Relaxed point defects in Cu2In2SeS3 (C2)

Each is one defect in a periodic cell, named by the atoms that it adds and removes. Nearby atoms may have rearranged, and its site needn't be the most stable one. Unless it was free, the lattice is the bulk crystal's, which may come from another functional.

P in place of one S atom (Cu12In12PS17Se6, charge +1), loosely relaxed in r2SCAN:
48
Lattice="-3.8115 8.3863 -5.008 3.8115 8.3863 5.008 4.9406 0 -10.0207" pbc="T T T"
Cu 1.983 8.466 -13.12
S 2.448 6.979 -11.435
S 2.627 12.598 -11.273
Se 4.933 9.961 -9.989
Se 4.812 3.622 -9.371
In 3 8.341 -9.413
In 3.157 13.943 -9.304
S 1.086 9.762 -8.684
P 4.309 1.75 -7.985
Cu 5.686 5.477 -8.001
Cu -0.692 8.435 -8.022
Cu 5.574 11.2 -7.975
S 3.701 6.646 -7.705
S 3.675 12.359 -7.47
Cu 1.811 5.619 -6.979
Cu 1.759 11.175 -7.015
S 0.023 6.955 -6.42
S 6.2 9.665 -6.414
S -0.015 12.508 -6.359
In 4.33 8.116 -5.868
In 4.438 2.807 -5.693
In 4.352 13.927 -5.689
Se 2.537 9.842 -5.09
Se 2.463 15.627 -5.097
Se 2.467 4.357 -5.01
In 0.681 8.192 -4.365
In 0.598 13.925 -4.387
In 0.598 2.724 -4.308
In 5.946 10.525 -4.07
S 4.931 6.908 -3.737
S -1.102 9.702 -3.58
S 4.805 12.654 -3.613
Cu 3.146 11.137 -3.116
Cu 3.205 5.55 -3.019
S 1.201 1.168 -2.471
S 1.269 12.384 -2.55
S 1.28 6.698 -2.442
Cu -0.773 5.857 -2.341
Cu 5.145 8.207 -1.978
Cu -0.596 11.238 -1.952
S 3.731 9.789 -1.343
In 1.946 13.87 -0.675
In 1.962 2.609 -0.566
In 1.838 8.281 -0.589
Se 0.09 15.547 -0.004
S 2.446 6.889 1.382
S 2.438 12.507 1.388
Cu 3.092 8.361 3.035

P in place of one S atom (Cu12In12PS17Se6, atomic moments summing to 0.7 μB), loosely relaxed in r2SCAN:
48
Lattice="-3.8115 8.3863 -5.008 3.8115 8.3863 5.008 4.9406 0 -10.0207" pbc="T T T"
Cu 1.994 8.493 -13.116
S 2.443 6.993 -11.448
S 2.631 12.611 -11.282
Se 4.902 9.971 -9.975
Se 4.822 3.681 -9.424
In 2.984 8.337 -9.414
In 3.15 13.942 -9.301
S 1.075 9.769 -8.7
P 4.379 1.828 -8.046
Cu 5.678 5.481 -8.019
Cu -0.694 8.42 -8.046
Cu 5.577 11.186 -7.929
S 3.703 6.676 -7.684
S 3.684 12.374 -7.462
Cu 1.816 5.604 -7.005
Cu 1.777 11.167 -7.021
S 0.024 6.949 -6.434
S 6.273 9.694 -6.374
S 0 12.498 -6.361
In 4.399 8.167 -5.869
In 4.443 2.797 -5.739
In 4.372 13.913 -5.643
Se 2.543 9.848 -5.09
Se 2.453 15.638 -5.143
Se 2.452 4.336 -5.023
In 0.704 8.199 -4.394
In 0.601 13.942 -4.407
In 0.579 2.711 -4.313
S 4.888 6.836 -3.756
In 5.819 10.246 -3.83
S -1.068 9.7 -3.593
S 4.855 12.619 -3.629
Cu 3.118 11.183 -3.089
Cu 3.167 5.511 -3.017
S 1.256 12.411 -2.551
S 1.225 1.18 -2.468
S 1.27 6.714 -2.444
Cu -0.777 5.862 -2.346
Cu 5.17 8.255 -2.059
Cu -0.601 11.234 -1.959
S 3.664 9.769 -1.314
In 1.944 13.879 -0.668
In 1.961 2.631 -0.551
In 1.796 8.28 -0.557
Se 0.09 15.551 0.003
S 2.451 6.887 1.394
S 2.43 12.508 1.392
Cu 3.116 8.375 3.022

P in place of one S atom (Cu12In12PS17Se6, charge -1), loosely relaxed in r2SCAN:
48
Lattice="-3.8115 8.3863 -5.008 3.8115 8.3863 5.008 4.9406 0 -10.0207" pbc="T T T"
Cu 1.791 8.41 -13.007
P 2.539 12.514 -11.517
S 2.486 6.934 -11.386
Se 4.934 15.522 -9.986
In 3.001 13.799 -9.473
In 3.056 2.665 -9.371
In 3.003 8.327 -9.366
S 1.077 9.728 -8.637
Cu 5.592 5.587 -8.01
Cu -0.687 8.372 -8.016
Cu 5.593 11.169 -8.018
S 3.687 1.175 -7.494
S 3.699 6.784 -7.539
S 3.709 12.369 -7.501
Cu 1.82 5.578 -7.013
Cu 1.814 11.171 -7.012
S 0 6.892 -6.404
S 6.286 9.701 -6.391
S 0.008 12.499 -6.378
In 4.469 2.775 -5.686
In 4.383 13.872 -5.656
In 4.386 8.245 -5.635
Se 2.449 4.319 -5.003
Se 2.483 9.898 -5.009
Se 2.461 15.495 -5.007
In 0.564 2.698 -4.364
In 0.574 8.257 -4.393
In 0.557 13.855 -4.352
S 4.928 6.903 -3.613
S -1.321 9.692 -3.634
S 4.958 12.505 -3.64
Cu 3.129 5.573 -3.005
Cu 3.178 11.161 -3.017
S 1.228 1.175 -2.498
S 1.231 6.769 -2.501
S 1.28 12.332 -2.514
Cu -0.671 5.583 -2.007
Cu 5.618 8.367 -2.006
Cu -0.664 11.193 -2
S 3.834 9.708 -1.374
In 1.903 2.682 -0.624
In 1.91 8.287 -0.641
In 1.863 13.878 -0.639
Se -0.008 4.319 -0.021
Se 0.007 9.911 -0.006
S 2.464 6.925 1.366
S 2.444 12.507 1.376
Cu 3.147 8.361 3.018

Bi in place of one Se atom (BiCu12In12S18Se5, charge -1), relaxed in r2SCAN:
48
Lattice="-3.8115 8.3863 -5.008 3.8115 8.3863 5.008 4.9406 0 -10.0207" pbc="T T T"
Cu 1.753 8.439 -13.058
S 2.422 6.968 -11.441
S 2.495 12.497 -11.335
In 3.075 2.71 -9.375
In 3.047 8.25 -9.383
In 3.062 13.858 -9.328
S 1.14 9.694 -8.662
Cu -0.623 8.329 -8.055
Cu 5.662 11.128 -8.023
Cu 5.68 5.718 -7.784
S 3.633 1.13 -7.487
S 3.788 12.335 -7.504
S 3.673 6.791 -7.45
Cu 1.879 11.152 -7.072
Cu 1.794 5.547 -7.024
S 0.014 6.89 -6.404
S 6.282 9.668 -6.379
S 0.093 12.46 -6.445
In 4.362 2.663 -5.68
In 4.373 8.298 -5.606
In 4.409 13.828 -5.605
Se 2.472 4.305 -5.012
Se 2.471 9.944 -5.019
Se 2.472 15.446 -5.014
In 0.571 8.299 -4.42
In 0.535 13.826 -4.424
In 0.582 2.662 -4.348
S 4.93 6.889 -3.623
S -1.34 9.67 -3.649
S 4.852 12.461 -3.584
Cu 3.147 5.549 -2.999
Cu 3.067 11.149 -2.966
S 1.27 6.793 -2.576
S 1.304 1.127 -2.54
S 1.16 12.334 -2.525
Cu -0.741 5.723 -2.24
Cu 5.562 8.329 -1.972
Cu -0.712 11.126 -2.005
S 3.802 9.696 -1.368
In 1.871 2.709 -0.656
In 1.882 13.858 -0.699
In 1.898 8.251 -0.644
Bi 0.004 4.623 -0.005
Se 0.002 9.888 -0.002
Se 0.002 15.502 -0.004
S 2.453 12.5 1.309
S 2.52 6.963 1.409
Cu 3.183 8.43 3.028

Bi in place of one Se atom (BiCu12In12S18Se5, charge +1), loosely relaxed in r2SCAN:
48
Lattice="-3.8115 8.3863 -5.008 3.8115 8.3863 5.008 4.9406 0 -10.0207" pbc="T T T"
Cu 1.734 8.419 -13.074
S 2.387 6.953 -11.437
S 2.488 12.476 -11.394
In 3.025 2.689 -9.439
In 3.038 8.263 -9.4
In 3.065 13.831 -9.345
S 1.138 9.685 -8.649
Cu -0.639 8.341 -8.018
Cu 5.636 11.123 -8.01
Cu 5.716 5.822 -7.711
S 3.652 1.153 -7.538
S 3.647 6.719 -7.501
S 3.753 12.309 -7.51
Cu 1.737 5.507 -7.002
Cu 1.864 11.127 -7.022
S 0.001 6.869 -6.397
S 6.276 9.634 -6.408
S 0.094 12.449 -6.416
In 4.358 2.638 -5.673
In 4.377 8.24 -5.623
In 4.344 13.818 -5.615
Se 2.479 4.285 -5.013
Se 2.477 9.865 -5.014
Se 2.477 15.495 -5.015
In 0.583 8.234 -4.4
In 0.604 13.821 -4.409
In 0.598 2.635 -4.35
S 4.949 6.868 -3.627
S -1.317 9.625 -3.614
S 4.86 12.448 -3.61
Cu 3.209 5.508 -3.02
Cu 3.087 11.13 -3.007
S 1.296 1.145 -2.482
S 1.3 6.714 -2.519
S 1.198 12.308 -2.516
Cu -0.773 5.821 -2.309
Cu 5.592 8.341 -2.009
Cu -0.684 11.12 -2.016
S 3.813 9.689 -1.379
In 1.886 13.829 -0.681
In 1.935 2.68 -0.583
In 1.914 8.265 -0.628
Bi 0.009 4.716 -0.001
Se 0.005 9.889 -0.004
Se 0.007 15.475 0.003
S 2.557 6.953 1.412
S 2.463 12.473 1.368
Cu 3.213 8.413 3.055

Bi in place of one Se atom (BiCu12In12S18Se5, atomic moments summing to 0.8 μB), loosely relaxed in r2SCAN:
48
Lattice="-3.8115 8.3863 -5.008 3.8115 8.3863 5.008 4.9406 0 -10.0207" pbc="T T T"
Cu 1.772 8.408 -13.051
S 2.41 6.947 -11.413
S 2.496 12.481 -11.372
In 3.046 2.683 -9.399
In 3.053 8.262 -9.381
In 3.065 13.852 -9.347
S 1.141 9.686 -8.669
Cu -0.629 8.338 -8.048
Cu 5.657 11.125 -8.029
Cu 5.709 5.804 -7.72
S 3.666 1.13 -7.512
S 3.668 6.779 -7.459
S 3.775 12.323 -7.527
Cu 1.884 11.137 -7.068
Cu 1.779 5.519 -7.033
S 0.017 6.875 -6.417
S 6.283 9.654 -6.4
S 0.103 12.446 -6.434
In 4.359 2.652 -5.679
In 4.381 8.285 -5.599
In 4.365 13.814 -5.618
Se 2.476 4.301 -5.021
Se 2.476 9.917 -5.024
Se 2.475 15.473 -5.024
In 0.597 2.646 -4.36
In 0.577 8.283 -4.439
In 0.588 13.813 -4.423
S 4.942 6.876 -3.626
S -1.325 9.656 -3.645
S 4.857 12.445 -3.609
Cu 3.174 5.523 -3.008
Cu 3.076 11.134 -2.985
S 1.289 6.773 -2.579
S 1.289 1.119 -2.526
S 1.191 12.327 -2.515
Cu -0.764 5.81 -2.305
Cu 5.587 8.343 -2.001
Cu -0.686 11.127 -2.02
S 3.812 9.687 -1.377
In 1.903 8.26 -0.657
In 1.892 13.855 -0.689
In 1.911 2.685 -0.648
Bi 0.009 4.691 -0.007
Se 0.008 9.889 -0.011
Se 0.008 15.497 -0.004
S 2.471 12.489 1.335
S 2.537 6.939 1.376
Cu 3.183 8.39 3.017

Sb in place of one Se atom (Cu12In12S18SbSe5, charge -1), loosely relaxed in r2SCAN:
48
Lattice="-3.8115 8.3863 -5.008 3.8115 8.3863 5.008 4.9406 0 -10.0207" pbc="T T T"
Cu 1.759 8.433 -13.053
S 2.424 6.968 -11.431
S 2.492 12.504 -11.354
In 3.068 2.707 -9.378
In 3.052 8.247 -9.38
In 3.057 13.861 -9.344
S 1.145 9.7 -8.662
Cu -0.62 8.337 -8.047
Cu 5.657 11.134 -8.021
Cu 5.671 5.656 -7.899
S 3.638 1.131 -7.492
S 3.702 6.782 -7.466
S 3.777 12.34 -7.509
Cu 1.865 11.164 -7.063
Cu 1.81 5.564 -7.021
S 0.016 6.894 -6.397
S 6.278 9.671 -6.378
S 0.075 12.476 -6.435
In 4.367 2.668 -5.681
In 4.369 8.294 -5.619
In 4.403 13.842 -5.616
Se 2.472 4.312 -5.011
Se 2.47 9.943 -5.02
Se 2.472 15.462 -5.015
In 0.575 8.294 -4.407
In 0.541 13.84 -4.413
In 0.576 2.666 -4.346
S 4.925 6.891 -3.63
S -1.334 9.673 -3.649
S 4.874 12.48 -3.595
Cu 3.13 5.565 -2.998
Cu 3.086 11.163 -2.98
S 1.239 6.783 -2.559
S 1.301 1.128 -2.535
S 1.176 12.339 -2.521
Cu -0.737 5.659 -2.123
Cu 5.558 8.337 -1.98
Cu -0.703 11.136 -2.007
S 3.794 9.704 -1.369
In 1.877 2.707 -0.653
In 1.886 13.862 -0.683
In 1.891 8.247 -0.648
Sb 0.005 4.544 -0.005
Se 0.002 9.893 -0.002
Se 0.001 15.506 -0.005
S 2.456 12.507 1.326
S 2.517 6.963 1.399
Cu 3.178 8.423 3.021

Sb in place of one Se atom (Cu12In12S18SbSe5, charge +1), loosely relaxed in r2SCAN:
48
Lattice="-3.8115 8.3863 -5.008 3.8115 8.3863 5.008 4.9406 0 -10.0207" pbc="T T T"
Cu 1.731 8.432 -13.076
S 2.404 6.963 -11.45
S 2.487 12.479 -11.399
In 3.026 2.681 -9.447
In 3.038 8.26 -9.403
In 3.065 13.832 -9.361
S 1.141 9.703 -8.646
Cu -0.626 8.34 -8.02
Cu 5.632 11.131 -8.014
Cu 5.694 5.711 -7.864
S 3.64 1.153 -7.539
S 3.663 6.719 -7.522
S 3.744 12.317 -7.51
Cu 1.75 5.538 -7.015
Cu 1.845 11.15 -7.005
S 0 6.876 -6.388
S 6.267 9.631 -6.415
S 0.07 12.47 -6.407
In 4.354 2.648 -5.679
In 4.363 8.229 -5.649
In 4.361 13.84 -5.63
Se 2.475 4.299 -5.015
Se 2.475 9.874 -5.011
Se 2.477 15.495 -5.013
In 0.589 8.225 -4.376
In 0.591 13.841 -4.396
In 0.596 2.649 -4.343
S 4.951 6.877 -3.639
S -1.313 9.629 -3.61
S 4.88 12.469 -3.619
Cu 3.202 5.534 -3.016
Cu 3.103 11.152 -3.017
S 1.308 1.148 -2.484
S 1.294 6.719 -2.501
S 1.205 12.319 -2.515
Cu -0.734 5.72 -2.151
Cu 5.578 8.34 -2.006
Cu -0.681 11.132 -2.014
S 3.811 9.705 -1.378
In 1.886 13.832 -0.66
In 1.926 2.678 -0.578
In 1.913 8.263 -0.621
Sb 0.008 4.561 0.002
Se 0.002 9.893 -0.005
Se 0.004 15.483 0
S 2.548 6.961 1.422
S 2.464 12.481 1.381
Cu 3.216 8.427 3.05

Sb in place of one Se atom (Cu12In12S18SbSe5, atomic moments summing to 0.7 μB), loosely relaxed in r2SCAN:
48
Lattice="-3.8115 8.3863 -5.008 3.8115 8.3863 5.008 4.9406 0 -10.0207" pbc="T T T"
Cu 1.754 8.426 -13.059
S 2.403 6.96 -11.422
S 2.478 12.492 -11.396
In 3.028 2.689 -9.405
In 3.042 8.264 -9.385
In 3.048 13.852 -9.363
S 1.135 9.698 -8.661
Cu -0.636 8.347 -8.037
Cu 5.639 11.134 -8.019
Cu 5.666 5.722 -7.873
S 3.647 1.141 -7.517
S 3.663 6.767 -7.481
S 3.751 12.331 -7.526
Cu 1.771 5.533 -7.025
Cu 1.858 11.149 -7.045
S 0.006 6.883 -6.404
S 6.271 9.657 -6.395
S 0.078 12.461 -6.412
In 4.354 2.658 -5.68
In 4.363 8.271 -5.619
In 4.361 13.831 -5.628
Se 2.471 4.307 -5.013
Se 2.467 9.909 -5.02
Se 2.47 15.484 -5.019
In 0.585 2.655 -4.355
In 0.573 8.273 -4.415
In 0.577 13.831 -4.403
S 4.929 6.879 -3.631
S -1.33 9.664 -3.637
S 4.862 12.464 -3.617
Cu 3.159 5.537 -2.997
Cu 3.083 11.143 -2.996
S 1.265 6.762 -2.553
S 1.283 1.135 -2.515
S 1.193 12.329 -2.508
Cu -0.746 5.721 -2.161
Cu 5.57 8.344 -2
Cu -0.692 11.136 -2.01
S 3.799 9.696 -1.374
In 1.889 13.854 -0.673
In 1.905 2.69 -0.632
In 1.892 8.261 -0.65
Sb -0.005 4.562 -0.007
Se -0.001 9.896 -0.003
Se 0 15.499 -0.003
S 2.525 6.952 1.385
S 2.461 12.492 1.357
Cu 3.18 8.407 3.024

Ge in place of one Se atom (Cu12GeIn12S18Se5, charge -2), loosely relaxed in r2SCAN:
48
Lattice="-3.8115 8.3863 -5.008 3.8115 8.3863 5.008 4.9406 0 -10.0207" pbc="T T T"
Cu 1.758 8.425 -13.045
S 2.433 6.949 -11.433
S 2.463 12.51 -11.409
In 3.246 2.842 -9.434
In 3.053 8.23 -9.385
In 3.051 13.824 -9.363
S 1.149 9.693 -8.667
Cu 5.615 5.612 -8.004
Cu -0.631 8.338 -8.029
Cu 5.665 11.131 -8.016
S 3.632 1.145 -7.525
S 3.698 6.785 -7.459
S 3.779 12.333 -7.5
Cu 1.853 11.168 -7.064
Cu 1.808 5.56 -7.019
S 0.011 6.884 -6.385
S 6.302 9.681 -6.368
S 0.054 12.462 -6.44
In 4.365 2.646 -5.703
In 4.393 8.315 -5.62
In 4.414 13.824 -5.592
Se 2.472 4.293 -5.01
Se 2.471 9.943 -5.02
Se 2.472 15.456 -5.014
In 0.552 8.316 -4.407
In 0.531 13.822 -4.436
In 0.577 2.643 -4.324
S -1.357 9.684 -3.662
S 4.932 6.883 -3.64
S 4.895 12.464 -3.589
Cu 3.132 5.563 -3
Cu 3.099 11.165 -2.979
S 1.241 6.786 -2.566
S 1.308 1.142 -2.501
S 1.172 12.33 -2.529
Cu -0.685 5.616 -2.021
Cu 5.574 8.338 -1.996
Cu -0.716 11.132 -2.013
S 3.793 9.695 -1.364
In 1.892 13.825 -0.664
In 1.701 2.842 -0.597
In 1.891 8.229 -0.642
Ge 0.002 4.641 -0.005
Se 0.002 9.889 -0.003
Se 0.001 15.479 -0.003
S 2.508 6.942 1.402
S 2.482 12.511 1.38
Cu 3.184 8.413 3.014

Ge in place of one Se atom (Cu12GeIn12S18Se5), loosely relaxed in r2SCAN:
48
Lattice="-3.8115 8.3863 -5.008 3.8115 8.3863 5.008 4.9406 0 -10.0207" pbc="T T T"
Cu 1.893 8.511 -13.019
S 2.409 6.972 -11.393
S 2.597 12.578 -11.285
In 2.767 2.986 -9.971
Se 4.923 9.92 -10.032
Se 4.977 15.566 -9.958
Ge 4.977 4.022 -9.359
In 3.038 8.288 -9.358
In 3.121 13.905 -9.289
S 1.126 9.741 -8.702
S 4.141 1.785 -7.96
Cu -0.596 8.383 -7.997
Cu 5.595 11.16 -8.016
Cu 5.656 5.651 -7.868
S 3.649 6.735 -7.513
S 3.726 12.343 -7.458
Cu 1.777 5.503 -7.065
Cu 1.836 11.118 -7.014
S 6.228 9.517 -6.54
S 0.03 6.878 -6.399
S 0.038 12.414 -6.383
In 4.427 2.757 -5.724
In 4.329 8.216 -5.644
In 4.288 13.94 -5.629
Se 2.451 4.295 -5.034
Se 2.471 9.858 -4.999
Se 2.42 15.585 -5.019
In 0.552 13.838 -4.424
In 0.581 2.654 -4.335
In 0.637 8.158 -4.341
S 4.894 6.83 -3.652
S 4.76 12.504 -3.661
S -1.161 9.654 -3.628
Cu 3.138 5.454 -2.997
Cu 3.019 11.164 -3.019
S 1.286 1.119 -2.527
S 1.199 12.401 -2.497
S 1.246 6.641 -2.408
Cu -0.805 5.773 -2.197
Cu -0.657 11.17 -2.004
Cu 5.147 8.128 -1.895
S 3.725 9.747 -1.381
In 1.833 2.655 -0.597
In 1.86 8.251 -0.586
In 1.889 13.896 -0.639
S 2.484 6.89 1.399
S 2.456 12.492 1.388
Cu 3.217 8.342 3.013

Ge in place of one Se atom (Cu12GeIn12S18Se5, charge -1, atomic moments summing to 0.6 μB), loosely relaxed in r2SCAN:
48
Lattice="-3.8115 8.3863 -5.008 3.8115 8.3863 5.008 4.9406 0 -10.0207" pbc="T T T"
Cu 1.765 8.408 -13.043
S 2.419 6.938 -11.411
S 2.456 12.505 -11.432
In 3.205 2.822 -9.45
In 3.046 8.246 -9.381
In 3.04 13.84 -9.383
S 1.136 9.692 -8.666
Cu 5.628 5.688 -7.973
Cu -0.65 8.352 -8.018
Cu 5.654 11.137 -8.016
S 3.656 1.156 -7.544
S 3.671 6.777 -7.468
S 3.755 12.336 -7.532
Cu 1.852 11.157 -7.055
Cu 1.786 5.529 -7.037
S 0.011 6.878 -6.395
S 6.295 9.678 -6.38
S 0.065 12.447 -6.407
In 4.354 2.645 -5.697
In 4.394 8.3 -5.615
In 4.371 13.82 -5.61
Se 2.47 4.296 -5.012
Se 2.47 9.919 -5.018
Se 2.47 15.48 -5.013
In 0.549 8.3 -4.412
In 0.569 13.818 -4.417
In 0.588 2.642 -4.332
S -1.35 9.679 -3.65
S 4.932 6.879 -3.632
S 4.882 12.449 -3.623
Cu 3.158 5.531 -2.988
Cu 3.096 11.155 -2.983
S 1.272 6.777 -2.56
S 1.286 1.153 -2.484
S 1.193 12.334 -2.498
Cu -0.688 5.692 -2.051
Cu 5.594 8.353 -2.008
Cu -0.705 11.136 -2.015
S 3.805 9.693 -1.366
In 1.739 2.821 -0.581
In 1.896 8.246 -0.646
In 1.901 13.841 -0.645
Ge 0.003 4.641 -0.004
Se 0.001 9.892 -0.004
Se 0.001 15.482 -0.001
S 2.521 6.935 1.383
S 2.49 12.509 1.404
Cu 3.179 8.4 3.017

Cr in place of one In atom (CrCu12In11S18Se6, charge +3, atomic moments summing to 1.7 μB), relaxed in r2SCAN:
48
Lattice="-3.8115 8.3863 -5.008 3.8115 8.3863 5.008 4.9406 0 -10.0207" pbc="T T T"
Cu 1.763 8.398 -13.013
S 2.484 6.896 -11.416
Se 4.933 4.338 -10.015
Se 4.916 15.506 -9.995
In 3.006 8.288 -9.392
In 3.01 13.836 -9.387
In 3.049 2.68 -9.309
S 1.054 9.776 -8.76
Cu 5.6 5.558 -8.006
Cu -0.668 8.404 -8.041
Cu 5.657 11.157 -8.017
S 3.697 6.773 -7.512
S 3.722 12.315 -7.526
S 3.768 1.259 -7.352
Cu 1.787 11.133 -7.071
Cu 1.821 5.558 -6.99
S 6.179 4.059 -6.374
S 0.038 6.917 -6.426
S 6.33 9.723 -6.36
S 0.023 12.51 -6.432
In 4.384 8.293 -5.652
Cr 4.431 2.683 -5.635
In 4.374 13.839 -5.646
Se 2.624 4.238 -5.061
Se 2.456 9.93 -5.036
Se 2.476 15.495 -5.017
In 0.609 2.705 -4.418
In 0.547 8.284 -4.384
In 0.564 13.854 -4.382
S 4.95 6.949 -3.609
S -1.374 9.714 -3.624
S 4.906 12.487 -3.604
Cu 3.146 5.595 -3.07
Cu 3.104 11.164 -3
S 1.236 1.178 -2.523
S 1.246 6.735 -2.539
S 1.19 12.347 -2.491
Cu -0.658 5.579 -2.008
Cu 5.667 8.427 -1.986
Cu -0.737 11.19 -1.973
S 3.823 9.689 -1.401
In 1.906 2.699 -0.654
In 1.898 13.892 -0.655
In 1.9 8.239 -0.63
Se 0.001 9.903 -0.005
S 2.451 6.893 1.417
S 2.479 12.511 1.358
Cu 3.16 8.381 3.015

Cr in place of one In atom (CrCu12In11S18Se6, charge +1, atomic moments summing to 1.7 μB), loosely relaxed in r2SCAN:
48
Lattice="-3.8115 8.3863 -5.008 3.8115 8.3863 5.008 4.9406 0 -10.0207" pbc="T T T"
Cu 1.733 8.41 -12.983
S 2.472 6.894 -11.404
S 2.375 12.434 -11.376
Se 4.928 4.317 -10.014
Se 4.92 15.521 -9.995
In 3.006 8.293 -9.399
In 3.024 13.85 -9.388
In 3.044 2.677 -9.31
S 1.056 9.797 -8.782
Cu 5.61 5.55 -8.001
Cu -0.647 8.399 -8.043
Cu 5.665 11.158 -8.021
S 3.703 6.776 -7.523
S 3.722 12.315 -7.543
S 3.76 1.29 -7.323
Cu 1.765 11.162 -7.086
Cu 1.83 5.551 -6.977
S 0.033 6.912 -6.41
S -0.015 12.519 -6.409
S 6.318 9.716 -6.35
In 4.373 8.299 -5.659
In 4.372 13.831 -5.664
Cr 4.441 2.708 -5.633
Se 2.618 4.226 -5.061
Se 2.442 9.93 -5.056
Se 2.473 15.477 -5.007
In 0.614 2.692 -4.409
In 0.557 8.285 -4.376
In 0.562 13.848 -4.37
S 4.966 6.963 -3.623
S -1.377 9.701 -3.631
S 4.917 12.497 -3.618
Cu 3.158 5.583 -3.081
Cu 3.107 11.166 -3.01
S 1.245 1.167 -2.527
S 1.251 6.735 -2.542
S 1.197 12.344 -2.48
Cu -0.667 5.578 -2.008
Cu 5.669 8.425 -1.977
Cu -0.72 11.179 -1.982
S 3.81 9.695 -1.393
In 1.887 2.686 -0.65
In 1.895 8.243 -0.644
In 1.9 13.893 -0.637
Se 0.004 9.902 0.003
S 2.46 6.894 1.396
S 2.506 12.505 1.355
Cu 3.156 8.374 3.003

Cr in place of one In atom (CrCu12In11S18Se6, charge -1, atomic moments summing to 3.3 μB), loosely relaxed in r2SCAN:
48
Lattice="-3.8115 8.3863 -5.008 3.8115 8.3863 5.008 4.9406 0 -10.0207" pbc="T T T"
Cu 1.735 8.412 -12.957
S 2.494 6.91 -11.384
Se 4.925 4.308 -10.019
Se 4.93 9.913 -10.031
Se 4.951 15.53 -9.988
In 2.975 8.324 -9.354
In 3.032 13.859 -9.414
In 3.044 2.644 -9.315
S 1.075 9.741 -8.713
Cu 5.6 5.598 -8.026
Cu -0.628 8.369 -8.002
Cu 5.627 11.179 -8.027
S 3.699 6.787 -7.524
S 3.705 12.345 -7.525
S 3.674 1.209 -7.426
Cu 1.773 11.155 -7.071
Cu 1.837 5.54 -6.972
S 6.218 4.157 -6.383
S 0.029 6.882 -6.374
S 6.295 9.716 -6.384
S -0.003 12.507 -6.397
Cr 4.487 2.663 -5.714
In 4.374 8.286 -5.651
In 4.379 13.858 -5.662
Se 2.636 4.229 -5.082
Se 2.456 9.923 -5.025
Se 2.465 15.487 -4.997
In 0.68 2.711 -4.414
In 0.56 8.283 -4.37
In 0.556 13.859 -4.368
S 4.93 6.912 -3.639
S -1.365 9.708 -3.623
S 4.928 12.505 -3.635
Cu 3.124 5.544 -3.082
Cu 3.118 11.178 -3.007
S 1.254 1.164 -2.516
S 1.253 6.75 -2.522
S 1.203 12.349 -2.485
Cu -0.659 5.577 -2.009
Cu 5.616 8.365 -2.006
Cu -0.752 11.211 -1.978
S 3.818 9.706 -1.386
In 1.892 2.683 -0.644
In 1.898 8.286 -0.646
In 1.898 13.871 -0.622
S 2.461 6.925 1.372
S 2.515 12.481 1.362
Cu 3.157 8.38 3.008

Cr in place of one In atom (CrCu12In11S18Se6, charge -3, atomic moments summing to 3.2 μB), loosely relaxed in r2SCAN:
48
Lattice="-3.8115 8.3863 -5.008 3.8115 8.3863 5.008 4.9406 0 -10.0207" pbc="T T T"
Cu 1.751 8.4 -12.972
S 2.494 6.912 -11.396
Se 4.926 4.318 -10.018
Se 4.919 9.934 -10.033
Se 4.933 15.525 -9.996
In 2.989 13.844 -9.46
In 2.932 8.364 -9.38
In 3.051 2.617 -9.303
S 1.03 9.708 -8.633
Cu 5.591 5.607 -8.024
Cu -0.671 8.315 -7.974
Cu 5.594 11.176 -8.016
S 3.688 6.793 -7.553
S 3.684 12.363 -7.537
S 3.72 1.214 -7.412
Cu 1.778 11.162 -7.065
Cu 1.854 5.519 -6.968
S 6.261 4.128 -6.434
S 0.03 6.854 -6.37
S 6.297 9.712 -6.402
S 0.001 12.512 -6.404
In 4.375 8.273 -5.659
In 4.383 13.858 -5.651
Cr 4.598 2.589 -5.646
Se 2.649 4.238 -5.064
Se 2.46 9.932 -5.025
Se 2.457 15.498 -5.014
In 0.684 2.769 -4.424
In 0.555 8.279 -4.377
In 0.545 13.871 -4.375
S 4.911 6.913 -3.624
S -1.371 9.702 -3.622
S 4.927 12.492 -3.625
Cu 3.103 5.548 -3.075
Cu 3.126 11.174 -3.001
S 1.241 1.173 -2.531
S 1.246 6.769 -2.5
S 1.23 12.362 -2.499
Cu -0.654 5.578 -2.006
Cu 5.648 8.393 -2.048
Cu -0.705 11.209 -2.019
S 3.84 9.714 -1.386
In 1.897 2.678 -0.648
In 1.908 8.316 -0.635
In 1.885 13.868 -0.604
S 2.45 6.935 1.384
S 2.471 12.484 1.394
Cu 3.16 8.388 3.005

Cr in place of one In atom (CrCu12In11S18Se6, charge -2, atomic moments summing to 3.9 μB), loosely relaxed in r2SCAN:
48
Lattice="-3.8115 8.3863 -5.008 3.8115 8.3863 5.008 4.9406 0 -10.0207" pbc="T T T"
Cu 1.752 8.408 -12.972
S 2.496 6.916 -11.388
S 2.457 12.518 -11.434
Se 4.93 4.313 -10.02
Se 4.921 9.921 -10.032
Se 4.946 15.522 -10
In 3.006 13.845 -9.46
In 2.944 8.351 -9.359
In 3.055 2.623 -9.303
S 1.045 9.71 -8.652
Cu 5.599 5.606 -8.02
Cu -0.673 8.344 -7.993
Cu 5.595 11.174 -8.019
S 3.694 6.786 -7.537
S 3.684 12.365 -7.533
S 3.703 1.201 -7.429
Cu 1.775 11.159 -7.067
Cu 1.844 5.53 -6.961
S 0.02 6.879 -6.376
S 6.286 9.712 -6.392
S -0.004 12.513 -6.397
Cr 4.57 2.599 -5.665
In 4.376 8.268 -5.654
In 4.385 13.862 -5.663
Se 2.62 4.237 -5.059
Se 2.465 9.922 -5.024
Se 2.462 15.486 -5.009
In 0.673 2.763 -4.414
In 0.562 8.277 -4.378
In 0.554 13.864 -4.37
S 4.923 6.913 -3.629
S -1.356 9.706 -3.631
S 4.935 12.506 -3.636
Cu 3.11 5.544 -3.078
Cu 3.132 11.175 -3.005
S 1.233 1.181 -2.523
S 1.248 6.771 -2.507
S 1.235 12.359 -2.498
Cu -0.654 5.578 -2.009
Cu 5.627 8.381 -2.015
Cu -0.706 11.203 -2.007
S 3.822 9.714 -1.374
In 1.895 2.681 -0.649
In 1.899 8.307 -0.638
In 1.892 13.87 -0.616
S 2.459 6.929 1.372
S 2.467 12.487 1.383
Cu 3.154 8.384 3.007
